Relaxed structures from a DFT study of an adlayer of NH2 on Si-terminated tetragonal MoSi2(112)

They can include metastable forms and reference structures, such as a clean host or a free molecule. Learned potentials proposed many of the starting structures, and made any amorphous part.

A slab (H24Mo24N12Si60), relaxed in rev-vdW-DF2 with the first 48 atoms held:
120
Lattice="12.8556 0 0 -3.222 9.6417 0 0 0 25" pbc="T T F"
Si 3.178 3.18 6
Si 9.606 3.18 6
Si -0.039 6.394 6
Si 6.389 6.394 6
Si 3.172 9.608 6
Si 9.6 9.608 6
Si 5.609 2.397 6.673
Si 12.036 2.397 6.673
Si 2.392 5.611 6.673
Si 8.82 5.611 6.673
Si -0.825 8.825 6.673
Si 5.603 8.825 6.673
Mo 1.581 1.583 7.321
Mo 8.009 1.583 7.321
Mo 4.793 4.797 7.321
Mo 11.22 4.797 7.321
Mo 1.576 8.011 7.321
Mo 8.004 8.011 7.321
Si 3.982 0.769 7.968
Si 10.41 0.769 7.968
Si 0.765 3.983 7.968
Si 7.193 3.983 7.968
Si 3.977 7.197 7.968
Si 10.404 7.197 7.968
Si 3.196 3.199 8.641
Si 9.624 3.199 8.641
Si -0.02 6.413 8.641
Si 6.407 6.413 8.641
Si 3.191 9.627 8.641
Si 9.619 9.627 8.641
Mo 5.597 2.385 9.289
Mo 12.024 2.385 9.289
Mo 2.38 5.599 9.289
Mo 8.808 5.599 9.289
Mo -0.836 8.813 9.289
Mo 5.591 8.813 9.289
Si 1.57 1.571 9.937
Si 7.997 1.571 9.937
Si 4.781 4.785 9.937
Si 11.209 4.785 9.937
Si 1.564 7.999 9.937
Si 7.992 7.999 9.937
Si 4 0.787 10.609
Si 10.428 0.787 10.609
Si 0.784 4.001 10.609
Si 7.212 4.001 10.609
Si 3.995 7.215 10.609
Si 10.423 7.215 10.609
Mo 3.193 3.195 11.238
Mo 9.606 3.187 11.241
Mo -0.036 6.399 11.247
Mo 6.395 6.404 11.212
Mo 3.18 9.605 11.248
Mo 9.63 9.636 11.314
Si 5.561 2.407 11.908
Si 12.03 2.397 11.949
Si 2.417 5.55 11.899
Si -0.829 8.825 11.893
Si 8.768 5.626 12.026
Si 5.621 8.761 12.053
Si 1.623 1.61 12.499
Si 4.834 4.843 12.512
Si 8.024 8.024 12.484
Si 11.212 4.811 12.645
Si 7.999 1.565 12.657
Si 1.561 7.967 12.701
Mo 4.006 0.784 13.144
Mo 10.458 0.822 13.173
Mo 0.814 3.998 13.165
Mo 7.177 4.01 13.179
Mo 3.979 7.197 13.206
Mo -2.383 7.263 13.181
Si 9.71 3.151 13.72
Si -0.06 6.327 13.779
Si 3.147 9.55 13.782
Si 9.462 9.452 13.887
Si 2.819 2.772 14.231
Si 6.026 2.156 14.501
Si 2.25 5.858 14.504
Si -0.425 8.661 14.487
Si 5.824 5.658 14.617
Si -0.689 2.487 14.704
H 7.471 7.566 14.863
Si 8.627 4.775 14.999
N 9.713 6.256 15.149
Si 5.174 8.293 15.104
N 9.383 0.203 15.153
N 0.323 0.961 15.307
H 8.749 0.988 15.349
N 6.679 7.198 15.422
H 1.314 1.111 15.567
H 10.593 5.925 15.569
H 9.356 6.982 15.782
H 10.066 0.214 15.922
N 2.854 2.796 15.985
H 4.512 4.43 16.131
H -0.158 0.633 16.157
N 5.276 5.108 16.221
N -0.547 8.621 16.241
N 6.168 2.151 16.265
N 2.096 5.788 16.261
N 11.531 2.747 16.352
H 6.984 7.024 16.391
H 3.611 2.326 16.482
H 10.682 3.309 16.484
H 2.495 3.62 16.48
H 5.987 3.062 16.706
N 8.641 4.275 16.675
H 1.168 5.653 16.662
N 4.434 8.188 16.72
H 3.435 8.403 16.698
H 5.757 1.385 16.8
H 4.89 5.892 16.764
H 2.681 6.392 16.839
H -0.83 7.786 16.753
H 0.082 9.2 16.794
H 7.978 3.544 16.94
H -0.622 3.022 17.045
H 8.789 4.935 17.437
H 4.862 8.742 17.467

A slab (H32Mo24N16Si60), relaxed in rev-vdW-DF2 with the first 48 atoms held:
132
Lattice="12.8556 0 0 -3.222 9.6417 0 0 0 25" pbc="T T F"
Si 3.178 3.18 6
Si 9.606 3.18 6
Si -0.039 6.394 6
Si 6.389 6.394 6
Si 3.172 9.608 6
Si 9.6 9.608 6
Si 5.609 2.397 6.673
Si 12.036 2.397 6.673
Si 2.392 5.611 6.673
Si 8.82 5.611 6.673
Si -0.825 8.825 6.673
Si 5.603 8.825 6.673
Mo 1.581 1.583 7.321
Mo 8.009 1.583 7.321
Mo 4.793 4.797 7.321
Mo 11.22 4.797 7.321
Mo 1.576 8.011 7.321
Mo 8.004 8.011 7.321
Si 3.982 0.769 7.968
Si 10.41 0.769 7.968
Si 0.765 3.983 7.968
Si 7.193 3.983 7.968
Si 3.977 7.197 7.968
Si 10.404 7.197 7.968
Si 3.196 3.199 8.641
Si 9.624 3.199 8.641
Si -0.02 6.413 8.641
Si 6.407 6.413 8.641
Si 3.191 9.627 8.641
Si 9.619 9.627 8.641
Mo 5.597 2.385 9.289
Mo 12.024 2.385 9.289
Mo 2.38 5.599 9.289
Mo 8.808 5.599 9.289
Mo -0.836 8.813 9.289
Mo 5.591 8.813 9.289
Si 1.57 1.571 9.937
Si 7.997 1.571 9.937
Si 4.781 4.785 9.937
Si 11.209 4.785 9.937
Si 1.564 7.999 9.937
Si 7.992 7.999 9.937
Si 4 0.787 10.609
Si 10.428 0.787 10.609
Si 0.784 4.001 10.609
Si 7.212 4.001 10.609
Si 3.995 7.215 10.609
Si 10.423 7.215 10.609
Mo 3.172 3.193 11.213
Mo 9.604 3.182 11.238
Mo -0.03 6.38 11.219
Mo 6.4 6.401 11.226
Mo 3.156 9.606 11.24
Mo 9.623 9.628 11.265
Si 12.007 2.367 11.919
Si -0.851 8.775 11.903
Si 5.533 2.404 12.009
Si 8.832 5.567 11.972
Si 5.592 8.835 11.985
Si 2.378 5.552 12.094
Si 1.612 1.621 12.515
Si 4.844 4.866 12.475
Si 11.242 4.815 12.593
Si 1.598 7.986 12.597
Si 8.008 7.989 12.597
Si 8.063 1.63 12.672
Mo 3.954 0.756 13.139
Mo -2.402 7.231 13.137
Mo 10.471 0.784 13.159
Mo 0.774 3.97 13.225
Mo 7.214 4.008 13.163
Mo 4.025 7.273 13.238
Si 6.375 6.431 13.732
Si 3.311 9.637 13.722
Si 9.469 9.454 13.896
Si 9.357 2.922 14.33
Si -0.408 6.015 14.306
Si -0.322 8.475 14.415
Si 11.773 2.716 14.465
Si 2.609 2.459 14.565
H 4.308 4.423 14.596
Si 5.292 1.608 14.939
Si 8.275 5.394 14.897
N 6.309 3.098 15.059
Si 2.02 5.021 15.112
N 2.877 6.622 15.138
N 9.528 6.625 15.065
N 6.658 9.365 15.128
N 3.58 4.027 15.219
H 2.218 7.377 15.363
Si 5.2 8.285 15.394
H 7.499 8.85 15.409
H 9.176 7.477 15.533
H 7.187 2.824 15.577
H 5.879 3.833 15.631
H 10.343 6.27 15.662
N 9.543 9.428 15.665
H 9.821 0.494 15.806
H 3.567 6.585 15.916
N 8.856 2.416 16.019
N -1.002 5.744 16.02
H 12.429 0.632 16.128
H -2.406 9.179 16.063
N 2.153 1.955 16.226
H 3.952 3.919 16.171
H -1.071 4.737 16.249
N -0.316 8.637 16.199
H 6.727 0.137 16.344
H 8.517 1.492 16.327
N 11.893 2.707 16.258
H 6.237 6.315 16.49
H -0.585 9.585 16.495
H -0.04 2.475 16.632
N 7.87 5.18 16.605
N 5.496 7.015 16.613
N 4.361 9.299 16.616
N 5.051 1.312 16.661
H 3.045 1.766 16.71
H 1.816 2.796 16.72
H -0.379 6.173 16.706
H -0.858 7.959 16.74
H 11.155 2.238 16.788
H 9.231 2.948 16.804
N 1.657 4.823 16.848
H 4.65 0.407 16.926
H 7.649 4.258 16.973
H 0.709 4.705 17.185
H 8.434 5.7 17.277
H 5.724 1.64 17.353
H 2.206 5.368 17.515
H 4.166 8.817 17.496
H 5.565 7.346 17.579

A slab (H32Mo24N16Si60), relaxed in rev-vdW-DF2 with the first 48 atoms held:
132
Lattice="12.8556 0 0 -3.222 9.6417 0 0 0 25" pbc="T T F"
Si 3.178 3.18 6
Si 9.606 3.18 6
Si -0.039 6.394 6
Si 6.389 6.394 6
Si 3.172 9.608 6
Si 9.6 9.608 6
Si 5.609 2.397 6.673
Si 12.036 2.397 6.673
Si 2.392 5.611 6.673
Si 8.82 5.611 6.673
Si -0.825 8.825 6.673
Si 5.603 8.825 6.673
Mo 1.581 1.583 7.321
Mo 8.009 1.583 7.321
Mo 4.793 4.797 7.321
Mo 11.22 4.797 7.321
Mo 1.576 8.011 7.321
Mo 8.004 8.011 7.321
Si 3.982 0.769 7.968
Si 10.41 0.769 7.968
Si 0.765 3.983 7.968
Si 7.193 3.983 7.968
Si 3.977 7.197 7.968
Si 10.404 7.197 7.968
Si 3.196 3.199 8.641
Si 9.624 3.199 8.641
Si -0.02 6.413 8.641
Si 6.407 6.413 8.641
Si 3.191 9.627 8.641
Si 9.619 9.627 8.641
Mo 5.597 2.385 9.289
Mo 12.024 2.385 9.289
Mo 2.38 5.599 9.289
Mo 8.808 5.599 9.289
Mo -0.836 8.813 9.289
Mo 5.591 8.813 9.289
Si 1.57 1.571 9.937
Si 7.997 1.571 9.937
Si 4.781 4.785 9.937
Si 11.209 4.785 9.937
Si 1.564 7.999 9.937
Si 7.992 7.999 9.937
Si 4 0.787 10.609
Si 10.428 0.787 10.609
Si 0.784 4.001 10.609
Si 7.212 4.001 10.609
Si 3.995 7.215 10.609
Si 10.423 7.215 10.609
Mo -0.051 6.392 11.225
Mo 3.161 9.593 11.192
Mo 9.607 9.609 11.235
Mo 3.195 3.189 11.265
Mo 9.627 3.201 11.307
Mo 6.387 6.417 11.256
Si 5.588 2.359 12.004
Si 12.034 2.353 11.961
Si 2.353 5.599 12.007
Si 8.792 5.598 11.999
Si -0.893 8.795 11.954
Si 5.604 8.827 11.965
Si 1.604 1.568 12.424
Si 4.827 4.867 12.471
Si 1.582 7.997 12.544
Si -1.604 4.839 12.572
Si 8.02 8.043 12.612
Si 7.968 1.524 12.674
Mo 4.011 0.733 13.196
Mo 10.498 0.82 13.218
Mo 0.817 3.982 13.176
Mo 7.166 4 13.198
Mo 10.402 7.247 13.204
Mo 3.962 7.253 13.165
Si 3.258 9.615 13.714
Si 3.096 2.961 13.764
Si 9.462 2.996 13.842
Si 6.424 6.362 13.76
Si -0.342 6 14.254
Si -0.387 8.443 14.441
Si 9.25 9.228 14.432
Si -0.482 2.308 14.611
H 1.673 0.986 14.772
H 4.558 4.746 14.807
Si 5.44 8.134 14.923
H 1.931 7.308 15.04
N 9.439 0.104 15.135
N 3.753 4.167 15.109
Si 2.081 4.946 15.102
Si 8.305 5.051 15.15
N 9.55 6.323 15.082
N 2.726 6.651 15.067
N 0.709 0.931 15.162
H 7.134 2.271 15.234
N 6.253 2.799 15.221
H 8.663 0.752 15.322
Si 5.021 1.408 15.411
H 10.409 6.03 15.626
H 9.179 7.126 15.606
N 9.462 3.651 15.661
H 10.122 0.137 15.908
H 3.249 6.881 15.921
H 6.298 3.449 16.025
H 3.996 3.633 15.97
N -0.797 5.734 15.995
H 10.411 3.676 16.116
H 0.784 0.846 16.179
H 8.925 2.953 16.193
N -0.412 8.564 16.237
N 8.654 8.887 16.159
H -0.729 4.777 16.344
H 7.905 8.211 16.34
N -0.901 2.721 16.352
N 6.047 0.336 16.474
H 2.934 2.118 16.647
H -0.408 6.419 16.648
N 5.349 7.657 16.639
H -0.141 9.471 16.627
N 7.459 5.194 16.707
H -1.215 8.187 16.744
H 2.35 9.095 16.694
H 11.582 1.896 16.842
N 3.939 1.98 16.756
H -0.018 2.976 16.82
N 1.773 4.532 16.821
H 6.884 6.034 16.828
H 4.951 6.749 16.883
H 9.368 8.759 16.882
H 1.047 5.06 17.301
H 4.979 8.366 17.276
H 6.296 0.771 17.372
H 2.609 4.521 17.411
H 8.062 5.098 17.529
H 4.159 1.702 17.711

A slab (H32Mo24N16Si60), relaxed in rev-vdW-DF2 with the first 48 atoms held:
132
Lattice="12.8556 0 0 -3.222 9.6417 0 0 0 25" pbc="T T F"
Si 3.178 3.18 6
Si 9.606 3.18 6
Si -0.039 6.394 6
Si 6.389 6.394 6
Si 3.172 9.608 6
Si 9.6 9.608 6
Si 5.609 2.397 6.673
Si 12.036 2.397 6.673
Si 2.392 5.611 6.673
Si 8.82 5.611 6.673
Si -0.825 8.825 6.673
Si 5.603 8.825 6.673
Mo 1.581 1.583 7.321
Mo 8.009 1.583 7.321
Mo 4.793 4.797 7.321
Mo 11.22 4.797 7.321
Mo 1.576 8.011 7.321
Mo 8.004 8.011 7.321
Si 3.982 0.769 7.968
Si 10.41 0.769 7.968
Si 0.765 3.983 7.968
Si 7.193 3.983 7.968
Si 3.977 7.197 7.968
Si 10.404 7.197 7.968
Si 3.196 3.199 8.641
Si 9.624 3.199 8.641
Si -0.02 6.413 8.641
Si 6.407 6.413 8.641
Si 3.191 9.627 8.641
Si 9.619 9.627 8.641
Mo 5.597 2.385 9.289
Mo 12.024 2.385 9.289
Mo 2.38 5.599 9.289
Mo 8.808 5.599 9.289
Mo -0.836 8.813 9.289
Mo 5.591 8.813 9.289
Si 1.57 1.571 9.937
Si 7.997 1.571 9.937
Si 4.781 4.785 9.937
Si 11.209 4.785 9.937
Si 1.564 7.999 9.937
Si 7.992 7.999 9.937
Si 4 0.787 10.609
Si 10.428 0.787 10.609
Si 0.784 4.001 10.609
Si 7.212 4.001 10.609
Si 3.995 7.215 10.609
Si 10.423 7.215 10.609
Mo -0.055 6.394 11.224
Mo 6.386 6.414 11.249
Mo 3.165 9.59 11.191
Mo 9.607 9.612 11.239
Mo 3.192 3.199 11.259
Mo 9.634 3.198 11.313
Si -0.893 8.796 11.945
Si 5.603 2.346 11.982
Si 12.03 2.356 11.964
Si 2.342 5.609 12.006
Si 8.794 5.596 11.997
Si 5.596 8.831 11.966
Si 1.599 1.581 12.406
Si 4.825 4.864 12.463
Si 1.58 8.015 12.54
Si -1.605 4.844 12.57
Si 8.022 8.044 12.611
Si 7.931 1.458 12.758
Mo 3.998 0.759 13.161
Mo 10.523 0.805 13.241
Mo 0.81 3.994 13.184
Mo 7.164 3.99 13.19
Mo 3.952 7.249 13.173
Mo 10.401 7.251 13.207
Si 3.095 2.985 13.742
Si 6.416 6.347 13.742
Si 9.457 2.97 13.83
Si 3.219 9.559 13.855
Si -0.386 6 14.289
Si -0.357 8.44 14.43
Si 9.373 9.272 14.396
Si -0.462 2.317 14.622
H 1.771 1.123 14.716
H 4.553 4.777 14.794
Si 5.427 8.084 14.924
H 1.871 7.244 14.976
N 0.818 1.011 15.123
N 3.768 4.179 15.112
Si 2.074 4.923 15.106
Si 8.287 5.033 15.122
N 9.445 6.384 15.084
N 2.697 6.629 15.071
H 7.139 2.251 15.157
N 6.268 2.798 15.196
N 6.338 9.615 15.168
Si 4.955 1.497 15.294
H 8.891 7.136 15.515
H 8.939 0.694 15.552
N 9.491 3.691 15.638
H 10.27 6.189 15.708
H 7.083 9.383 15.846
H 3.156 6.918 15.943
N 5.992 0.143 15.982
H 6.343 3.422 16.018
H 4.035 3.67 15.972
N -0.866 5.763 16.041
H 0.935 0.84 16.124
H 10.431 3.794 16.074
H 8.988 3.002 16.213
N -0.31 8.589 16.224
N 8.836 8.869 16.169
H 2.194 8.998 16.309
N -0.879 2.734 16.37
H -0.806 4.787 16.354
N 5.133 7.683 16.637
H -0.088 9.519 16.595
H 11.936 0.103 16.692
H 6.751 0.281 16.66
N 7.427 5.13 16.686
H 6.803 5.939 16.748
H -0.348 6.376 16.677
H 9.566 8.37 16.694
N 4.035 1.889 16.776
H 3.07 2.218 16.822
N 1.795 4.478 16.824
H -1.048 8.153 16.78
H 11.404 2.054 16.881
H -0.004 2.868 16.895
H 4.878 6.728 16.891
H 0.957 4.863 17.259
H 5.802 8.038 17.322
H 2.585 4.689 17.441
H 8.042 5.145 17.504
H 4.442 1.771 17.702

A slab (H32Mo24N16Si60), relaxed in rev-vdW-DF2 with the first 48 atoms held:
132
Lattice="12.8556 0 0 -3.222 9.6417 0 0 0 25" pbc="T T F"
Si 3.178 3.18 6
Si 9.606 3.18 6
Si -0.039 6.394 6
Si 6.389 6.394 6
Si 3.172 9.608 6
Si 9.6 9.608 6
Si 5.609 2.397 6.673
Si 12.036 2.397 6.673
Si 2.392 5.611 6.673
Si 8.82 5.611 6.673
Si -0.825 8.825 6.673
Si 5.603 8.825 6.673
Mo 1.581 1.583 7.321
Mo 8.009 1.583 7.321
Mo 4.793 4.797 7.321
Mo 11.22 4.797 7.321
Mo 1.576 8.011 7.321
Mo 8.004 8.011 7.321
Si 3.982 0.769 7.968
Si 10.41 0.769 7.968
Si 0.765 3.983 7.968
Si 7.193 3.983 7.968
Si 3.977 7.197 7.968
Si 10.404 7.197 7.968
Si 3.196 3.199 8.641
Si 9.624 3.199 8.641
Si -0.02 6.413 8.641
Si 6.407 6.413 8.641
Si 3.191 9.627 8.641
Si 9.619 9.627 8.641
Mo 5.597 2.385 9.289
Mo 12.024 2.385 9.289
Mo 2.38 5.599 9.289
Mo 8.808 5.599 9.289
Mo -0.836 8.813 9.289
Mo 5.591 8.813 9.289
Si 1.57 1.571 9.937
Si 7.997 1.571 9.937
Si 4.781 4.785 9.937
Si 11.209 4.785 9.937
Si 1.564 7.999 9.937
Si 7.992 7.999 9.937
Si 4 0.787 10.609
Si 10.428 0.787 10.609
Si 0.784 4.001 10.609
Si 7.212 4.001 10.609
Si 3.995 7.215 10.609
Si 10.423 7.215 10.609
Mo 3.169 3.193 11.228
Mo 9.609 3.179 11.24
Mo -0.034 6.383 11.226
Mo 6.395 6.396 11.225
Mo 3.157 9.616 11.235
Mo 9.624 9.626 11.274
Si 11.993 2.37 11.922
Si 5.535 2.399 12.011
Si 8.803 5.571 11.969
Si -0.831 8.726 11.966
Si 5.592 8.841 11.984
Si 2.36 5.572 12.092
Si 1.596 1.645 12.512
Si 11.204 4.792 12.489
Si 4.838 4.855 12.476
Si 1.604 8.047 12.52
Si 8.01 7.971 12.576
Si 8.073 1.625 12.68
Mo 3.924 0.763 13.175
Mo 10.49 0.752 13.177
Mo 0.751 3.986 13.248
Mo 7.216 3.997 13.165
Mo -2.398 7.192 13.167
Mo 4.021 7.288 13.222
Si 6.504 0.01 13.721
Si 6.346 6.427 13.728
Si 9.528 9.513 13.769
Si 9.385 2.937 14.335
Si -0.705 5.768 14.404
Si 2.671 2.614 14.505
Si 11.775 2.664 14.503
Si -0.655 8.785 14.638
H 4.293 4.636 14.655
Si 8.188 5.429 14.905
Si 5.28 1.62 14.963
N 6.309 3.093 15.066
Si 1.959 5.101 15.095
N 2.783 6.708 15.075
N 9.423 6.705 15.126
N 3.576 4.163 15.242
H 2.125 7.488 15.159
H 7.438 8.65 15.212
N 6.648 9.296 15.152
N -2.258 9.584 15.313
Si 5.139 8.271 15.401
H 7.181 2.825 15.593
H 5.889 3.833 15.637
H 8.956 7.494 15.585
H 1.207 0.87 15.796
H 10.177 6.32 15.78
H 9.959 0.32 15.929
H 3.396 6.731 15.914
N 8.868 2.444 16.031
H -2.676 8.959 16.014
N -1.242 5.561 16.13
N 2.146 2.146 16.193
H 3.952 4.022 16.187
H 8.575 1.489 16.285
N 11.93 2.518 16.292
N -0.038 8.483 16.325
H 6.727 0.193 16.361
H -1.25 4.565 16.41
H 0.74 7.824 16.43
H 6.069 6.238 16.494
H 0.023 2.266 16.584
N 7.755 5.145 16.605
N 5.378 6.987 16.622
N 4.341 9.314 16.62
N 4.997 1.332 16.67
H 2.942 1.74 16.701
H 11.267 1.885 16.746
H 1.865 2.982 16.714
H 9.431 2.844 16.785
N 1.508 5.126 16.822
H -0.598 6.046 16.758
H 4.484 0.472 16.91
H 7.807 4.167 16.899
H -0.756 8.178 16.992
H 0.745 4.565 17.193
H 8.255 5.717 17.287
H 5.645 1.632 17.397
H 2.248 5.245 17.517
H 4.135 8.843 17.503
H 5.463 7.306 17.591

A slab (H34Mo24N17Si60), relaxed in rev-vdW-DF2 with the first 48 atoms held:
135
Lattice="12.8556 0 0 -3.222 9.6417 0 0 0 25" pbc="T T F"
Si 3.178 3.18 6
Si 9.606 3.18 6
Si -0.039 6.394 6
Si 6.389 6.394 6
Si 3.172 9.608 6
Si 9.6 9.608 6
Si 5.609 2.397 6.673
Si 12.036 2.397 6.673
Si 2.392 5.611 6.673
Si 8.82 5.611 6.673
Si -0.825 8.825 6.673
Si 5.603 8.825 6.673
Mo 1.581 1.583 7.321
Mo 8.009 1.583 7.321
Mo 4.793 4.797 7.321
Mo 11.22 4.797 7.321
Mo 1.576 8.011 7.321
Mo 8.004 8.011 7.321
Si 3.982 0.769 7.968
Si 10.41 0.769 7.968
Si 0.765 3.983 7.968
Si 7.193 3.983 7.968
Si 3.977 7.197 7.968
Si 10.404 7.197 7.968
Si 3.196 3.199 8.641
Si 9.624 3.199 8.641
Si -0.02 6.413 8.641
Si 6.407 6.413 8.641
Si 3.191 9.627 8.641
Si 9.619 9.627 8.641
Mo 5.597 2.385 9.289
Mo 12.024 2.385 9.289
Mo 2.38 5.599 9.289
Mo 8.808 5.599 9.289
Mo -0.836 8.813 9.289
Mo 5.591 8.813 9.289
Si 1.57 1.571 9.937
Si 7.997 1.571 9.937
Si 4.781 4.785 9.937
Si 11.209 4.785 9.937
Si 1.564 7.999 9.937
Si 7.992 7.999 9.937
Si 4 0.787 10.609
Si 10.428 0.787 10.609
Si 0.784 4.001 10.609
Si 7.212 4.001 10.609
Si 3.995 7.215 10.609
Si 10.423 7.215 10.609
Mo 3.176 3.202 11.214
Mo 9.605 3.178 11.235
Mo -0.029 6.397 11.223
Mo 6.399 6.395 11.229
Mo 3.158 9.612 11.258
Mo 9.637 9.627 11.266
Si 12.015 2.325 11.949
Si -0.841 8.776 11.918
Si 5.526 2.397 12.022
Si 8.842 5.562 11.97
Si 5.595 8.819 11.986
Si 2.353 5.543 12.084
Si 1.677 1.624 12.428
Si 4.835 4.864 12.472
Si 8.048 1.624 12.594
Si -1.614 4.846 12.555
Si 1.595 7.984 12.616
Si 8.004 7.978 12.575
Mo -2.403 7.24 13.145
Mo 3.97 0.755 13.233
Mo 10.452 0.757 13.165
Mo 0.68 3.984 13.228
Mo 7.214 4.012 13.156
Mo 4.033 7.255 13.238
Si 6.395 6.422 13.724
Si 3.337 9.581 13.721
Si 9.437 9.406 13.899
Si 9.203 2.846 14.325
Si -0.398 6.048 14.304
Si 11.502 2.86 14.411
H 4.167 4.192 14.437
Si -0.336 8.47 14.46
N 1.231 2.586 14.915
Si 8.274 5.389 14.891
Si 5.518 1.552 14.973
H 0.711 1.697 14.971
Si 2.957 2.108 15.048
N 6.316 3.163 15.045
Si 2.033 5.095 15.015
N 9.534 6.611 15.075
N 3.495 3.937 15.189
N 2.934 6.629 15.163
N 6.689 9.315 15.156
H 2.295 7.397 15.404
Si 5.283 8.162 15.382
H 7.551 8.833 15.429
H 7.177 2.933 15.614
H 5.787 3.861 15.575
H 9.191 7.452 15.56
H 10.353 6.239 15.659
N 9.596 9.549 15.66
H 9.825 0.426 15.849
H 1.016 3.084 15.795
H 3.613 6.536 15.943
N 8.753 2.348 16.022
N -0.994 5.761 16.024
H 12.363 0.701 16.14
H 3.983 4.091 16.083
H -2.39 9.263 16.116
N 11.696 2.606 16.206
N -0.307 8.54 16.247
H -1.041 4.777 16.294
H 3.623 9.633 16.326
H 8.483 1.417 16.361
H 6.354 6.221 16.438
N 8.032 5.106 16.622
N 5.573 6.86 16.593
N 4.425 9.098 16.642
H -0.337 9.504 16.626
N 5.456 1.319 16.74
H 10.801 2.522 16.69
N 1.575 4.717 16.741
H -0.503 6.287 16.746
N 2.784 1.739 16.793
H 8.893 3.02 16.776
H -0.472 3.08 16.796
H -0.972 7.965 16.766
H 5.057 0.44 17.078
H 7.364 4.475 17.055
H 0.987 5.406 17.203
H 6.297 1.544 17.275
H 1.974 2.15 17.258
H 8.403 5.776 17.292
H 3.622 1.829 17.367
H 2.376 4.542 17.353
H 4.119 8.549 17.447
H 5.657 7.198 17.556

A slab (H34Mo24N17Si60), relaxed in rev-vdW-DF2 with the first 48 atoms held:
135
Lattice="12.8556 0 0 -3.222 9.6417 0 0 0 25" pbc="T T F"
Si 3.178 3.18 6
Si 9.606 3.18 6
Si -0.039 6.394 6
Si 6.389 6.394 6
Si 3.172 9.608 6
Si 9.6 9.608 6
Si 5.609 2.397 6.673
Si 12.036 2.397 6.673
Si 2.392 5.611 6.673
Si 8.82 5.611 6.673
Si -0.825 8.825 6.673
Si 5.603 8.825 6.673
Mo 1.581 1.583 7.321
Mo 8.009 1.583 7.321
Mo 4.793 4.797 7.321
Mo 11.22 4.797 7.321
Mo 1.576 8.011 7.321
Mo 8.004 8.011 7.321
Si 3.982 0.769 7.968
Si 10.41 0.769 7.968
Si 0.765 3.983 7.968
Si 7.193 3.983 7.968
Si 3.977 7.197 7.968
Si 10.404 7.197 7.968
Si 3.196 3.199 8.641
Si 9.624 3.199 8.641
Si -0.02 6.413 8.641
Si 6.407 6.413 8.641
Si 3.191 9.627 8.641
Si 9.619 9.627 8.641
Mo 5.597 2.385 9.289
Mo 12.024 2.385 9.289
Mo 2.38 5.599 9.289
Mo 8.808 5.599 9.289
Mo -0.836 8.813 9.289
Mo 5.591 8.813 9.289
Si 1.57 1.571 9.937
Si 7.997 1.571 9.937
Si 4.781 4.785 9.937
Si 11.209 4.785 9.937
Si 1.564 7.999 9.937
Si 7.992 7.999 9.937
Si 4 0.787 10.609
Si 10.428 0.787 10.609
Si 0.784 4.001 10.609
Si 7.212 4.001 10.609
Si 3.995 7.215 10.609
Si 10.423 7.215 10.609
Mo -0.037 6.401 11.214
Mo 6.389 6.389 11.218
Mo 3.17 9.598 11.249
Mo 9.598 9.61 11.244
Mo 3.193 3.211 11.262
Mo 9.608 3.172 11.25
Si -0.889 8.795 11.909
Si 5.611 2.366 11.969
Si 11.961 2.367 12.024
Si 2.353 5.615 12.036
Si 8.831 5.55 12.038
Si 5.61 8.796 12.011
Si 1.57 1.592 12.394
Si -1.581 4.881 12.47
Si 4.857 4.858 12.509
Si 8.062 1.591 12.605
Si 1.584 7.995 12.609
Si 8.013 7.982 12.649
Mo 3.957 0.767 13.098
Mo 0.771 4.008 13.182
Mo 7.209 3.983 13.205
Mo 3.982 7.229 13.241
Mo -2.416 7.274 13.191
Mo 10.497 0.752 13.266
Si 3.058 2.97 13.736
Si 6.385 6.392 13.732
Si 3.3 9.62 13.744
Si -0.343 6.07 14.238
Si -0.346 8.507 14.398
Si 9.442 9.328 14.371
Si 9.225 2.495 14.524
H 10.747 4.357 14.542
Si -0.47 2.317 14.7
H 1.809 1.239 14.775
Si 5.222 1.567 14.943
H 4.399 4.708 14.974
Si 8.509 5.071 15.016
N 6.247 3.054 15.062
N 9.492 6.54 15.088
N 0.855 1.077 15.153
N 3.634 4.048 15.198
N 10.004 4.014 15.181
Si 1.964 4.868 15.175
N 2.754 6.516 15.177
N 6.452 9.289 15.162
H 2.063 7.269 15.29
Si 5.021 8.193 15.396
H 7.238 8.676 15.42
H 8.925 7.28 15.532
H 7.077 2.731 15.6
H 5.816 3.777 15.642
H 10.312 6.361 15.715
H 9.66 0.352 15.913
H 3.824 3.486 16.041
N -0.77 5.867 16.029
H 3.373 6.552 16.004
H 10.472 3.884 16.091
N 8.943 8.885 16.131
H 0.918 0.885 16.154
N 8.717 2.055 16.19
N -0.328 8.67 16.198
H -0.757 4.882 16.323
H 6.328 6.393 16.343
N 11.954 2.669 16.446
H 3.176 9.466 16.419
H 8.171 1.225 16.465
H -0.447 9.633 16.514
H 11.745 0.034 16.628
H -0.131 6.387 16.635
N 5.493 6.926 16.593
N 4.864 1.45 16.67
N 7.973 4.954 16.719
H -0.979 8.073 16.715
H 9.755 8.588 16.683
N 4.071 9.046 16.664
H 11.167 2.143 16.841
H 8.627 2.818 16.867
N 1.694 4.41 16.877
H 4.43 0.588 17.006
H 7.037 4.675 16.999
H -0.09 2.618 17.068
H 5.585 1.746 17.332
H 0.835 4.667 17.354
H 8.311 5.678 17.354
H 2.48 4.621 17.498
H 5.649 7.284 17.542
H 3.943 8.52 17.53
